Relaxed structures: Pm-3m ScF3(100) on Fd-3m Si(110)

4 cells of ScF3(100) on 3 of Si(110), with [011] along [001]; the film is strained by +1.0% and −4.7% in the plane and +0.4% along its normal. The learned potential PET-MAD placed the film on the substrate, for up to three pairs of terminations. DFT then relaxed up to 6 Å on each side of the interface, with the rest of the substrate held and the rest of the film rigid, and the same atoms of each slab alone.

The interface (60 F, 6 H, 20 Sc and 72 Si atoms), relaxed in r2SCAN+rVV10:
158
Lattice="0 5.431 0 -11.5209 0 0 0 0 57.6" pbc="T T F"
H -11.513 2.223 6.951
H -7.673 2.223 6.951
H -3.832 2.223 6.951
H -9.589 4.58 6.951
H -5.749 4.58 6.951
H -1.909 4.58 6.951
Si -9.593 0.02 8.167
Si -5.753 0.02 8.167
Si -1.913 0.02 8.167
Si -11.513 1.355 8.168
Si -7.672 1.355 8.168
Si -3.832 1.355 8.168
Si -11.515 2.723 10.067
Si -7.675 2.723 10.067
Si -3.834 2.723 10.067
Si -9.594 4.077 10.066
Si -5.754 4.077 10.066
Si -1.914 4.077 10.066
Si -9.599 0.004 11.981
Si -5.758 0.004 11.981
Si -1.918 0.004 11.981
Si -11.517 1.359 11.98
Si -7.677 1.359 11.98
Si -3.836 1.359 11.98
Si -7.681 2.716 13.894
Si -3.84 2.716 13.894
Si 0 2.716 13.894
Si -9.601 4.073 13.894
Si -5.76 4.073 13.894
Si -1.92 4.073 13.894
Si -9.601 0 15.815
Si -5.76 0 15.815
Si -1.92 0 15.815
Si -7.681 1.358 15.815
Si -3.84 1.358 15.815
Si 0 1.358 15.815
Si -7.681 2.716 17.735
Si -3.84 2.716 17.735
Si 0 2.716 17.735
Si -9.601 4.073 17.735
Si -5.76 4.073 17.735
Si -1.92 4.073 17.735
Si -9.601 0 19.655
Si -5.76 0 19.655
Si -1.92 0 19.655
Si -7.681 1.358 19.655
Si -3.84 1.358 19.655
Si 0 1.358 19.655
Si -7.681 2.716 21.575
Si -3.84 2.716 21.575
Si 0 2.716 21.575
Si -9.601 4.073 21.575
Si -5.76 4.073 21.575
Si -1.92 4.073 21.575
Si -9.601 0 23.495
Si -5.76 0 23.495
Si -1.92 0 23.495
Si -7.681 1.358 23.495
Si -3.84 1.358 23.495
Si 0 1.358 23.495
Si -7.668 2.719 25.409
Si -0.024 2.7 25.439
Si -9.612 4.036 25.391
Si -5.74 4.069 25.405
Si -1.939 4.072 25.409
Si -3.838 2.68 25.47
Si -9.605 0.048 27.269
Si -5.761 0.009 27.313
Si -7.683 1.353 27.309
Si -1.937 5.424 27.334
Si -0.013 1.351 27.377
Si -3.852 1.387 27.478
Si -9.566 3.697 28.714
Si -5.88 3.921 29.072
Si -1.86 3.896 29.101
Si -11.44 2.547 29.431
Si -7.725 2.482 29.374
Si -3.881 2.695 29.499
F -6.232 4.975 30.409
F -1.647 5.021 30.408
F -8.669 0.731 32.239
Sc -9.909 2.319 32.251
F -8.271 3.527 32.349
F -11.079 3.965 32.313
F -5.811 1.252 32.412
Sc -4.102 2.312 32.351
Sc -1.26 5.038 32.437
Sc -6.968 5.059 32.383
F -2.96 0.668 32.467
F -0.044 1.189 32.517
F -2.39 3.379 32.458
F -5.319 3.906 32.562
F -9.864 2.324 34.305
F -4.088 2.286 34.387
F -1.238 4.98 34.396
F -7.044 5.08 34.361
F -11.318 0.953 36.381
F -8.438 0.953 36.381
F -5.558 0.953 36.381
F -2.678 0.953 36.381
Sc -9.878 2.311 36.381
Sc -4.118 2.311 36.381
F -11.318 3.669 36.381
F -8.438 3.669 36.381
F -5.558 3.669 36.381
F -2.678 3.669 36.381
Sc -6.998 5.027 36.381
Sc -1.238 5.027 36.381
F -9.878 2.311 38.405
F -4.118 2.311 38.405
F -6.998 5.027 38.405
F -1.238 5.027 38.405
F -11.318 0.953 40.429
F -8.438 0.953 40.429
F -5.558 0.953 40.429
F -2.678 0.953 40.429
Sc -9.878 2.311 40.429
Sc -4.118 2.311 40.429
F -11.318 3.669 40.429
F -8.438 3.669 40.429
F -5.558 3.669 40.429
F -2.678 3.669 40.429
Sc -6.998 5.027 40.429
Sc -1.238 5.027 40.429
F -9.878 2.311 42.453
F -4.118 2.311 42.453
F -6.998 5.027 42.453
F -1.238 5.027 42.453
F -11.318 0.953 44.477
F -8.438 0.953 44.477
F -5.558 0.953 44.477
F -2.678 0.953 44.477
Sc -9.878 2.311 44.477
Sc -4.118 2.311 44.477
F -11.318 3.669 44.477
F -8.438 3.669 44.477
F -5.558 3.669 44.477
F -2.678 3.669 44.477
Sc -6.998 5.027 44.477
Sc -1.238 5.027 44.477
F -9.874 2.311 46.507
F -4.113 2.311 46.507
F -7.008 5.034 46.474
F -1.248 5.034 46.474
Sc -6.998 5.024 48.394
Sc -1.238 5.024 48.394
F -11.132 0.69 48.612
F -5.372 0.69 48.612
F -8.164 1.163 48.643
F -2.404 1.163 48.643
F -5.828 3.454 48.613
F -0.068 3.454 48.613
F -8.623 3.928 48.616
F -2.863 3.928 48.616
Sc -9.877 2.308 48.714
Sc -4.117 2.308 48.714
F -9.891 2.329 50.543
F -4.13 2.329 50.543

The strained slab of Pm-3m ScF3(100) alone (60 F and 20 Sc atoms), relaxed in r2SCAN+rVV10:
80
Lattice="0 5.431 0 -11.5209 0 0 0 0 33.6" pbc="T T F"
F -6.974 4.795 6.733
F -1.275 5.174 6.724
F -8.709 0.765 8.497
F -5.79 1.231 8.525
F -2.524 3.366 8.529
F -11.111 3.827 8.541
Sc -7.017 5.012 8.555
Sc -1.284 5.005 8.552
F -3.004 0.693 8.698
F -0.004 1.156 8.749
Sc -9.912 2.291 8.819
Sc -4.154 2.294 8.816
F -8.308 3.439 8.756
F -5.297 3.903 8.757
F -9.906 2.273 10.744
F -4.144 2.27 10.741
F -1.281 4.953 10.712
F -7.036 5.066 10.713
F -11.354 0.927 12.746
F -8.473 0.927 12.746
F -5.593 0.927 12.746
F -2.713 0.927 12.746
Sc -9.914 2.285 12.746
Sc -4.153 2.285 12.746
F -11.354 3.643 12.746
F -8.473 3.643 12.746
F -5.593 3.643 12.746
F -2.713 3.643 12.746
Sc -7.033 5.001 12.746
Sc -1.273 5.001 12.746
F -9.914 2.285 14.77
F -4.153 2.285 14.77
F -7.033 5.001 14.77
F -1.273 5.001 14.77
F -11.354 0.927 16.794
F -8.473 0.927 16.794
F -5.593 0.927 16.794
F -2.713 0.927 16.794
Sc -9.914 2.285 16.794
Sc -4.153 2.285 16.794
F -11.354 3.643 16.794
F -8.473 3.643 16.794
F -5.593 3.643 16.794
F -2.713 3.643 16.794
Sc -7.033 5.001 16.794
Sc -1.273 5.001 16.794
F -9.914 2.285 18.819
F -4.153 2.285 18.819
F -7.033 5.001 18.819
F -1.273 5.001 18.819
F -11.354 0.927 20.843
F -8.473 0.927 20.843
F -5.593 0.927 20.843
F -2.713 0.927 20.843
Sc -9.914 2.285 20.843
Sc -4.153 2.285 20.843
F -11.354 3.643 20.843
F -8.473 3.643 20.843
F -5.593 3.643 20.843
F -2.713 3.643 20.843
Sc -7.033 5.001 20.843
Sc -1.273 5.001 20.843
F -7.044 5.008 22.839
F -1.283 5.008 22.839
F -9.909 2.285 22.872
F -4.149 2.285 22.872
Sc -7.034 4.998 24.759
Sc -1.273 4.998 24.759
F -11.168 0.664 24.977
F -5.407 0.664 24.977
F -8.2 1.137 25.009
F -2.439 1.137 25.009
F -5.863 3.429 24.979
F -0.103 3.429 24.979
F -8.659 3.902 24.981
F -2.898 3.902 24.981
Sc -9.912 2.282 25.079
Sc -4.152 2.282 25.079
F -9.926 2.303 26.909
F -4.166 2.303 26.909
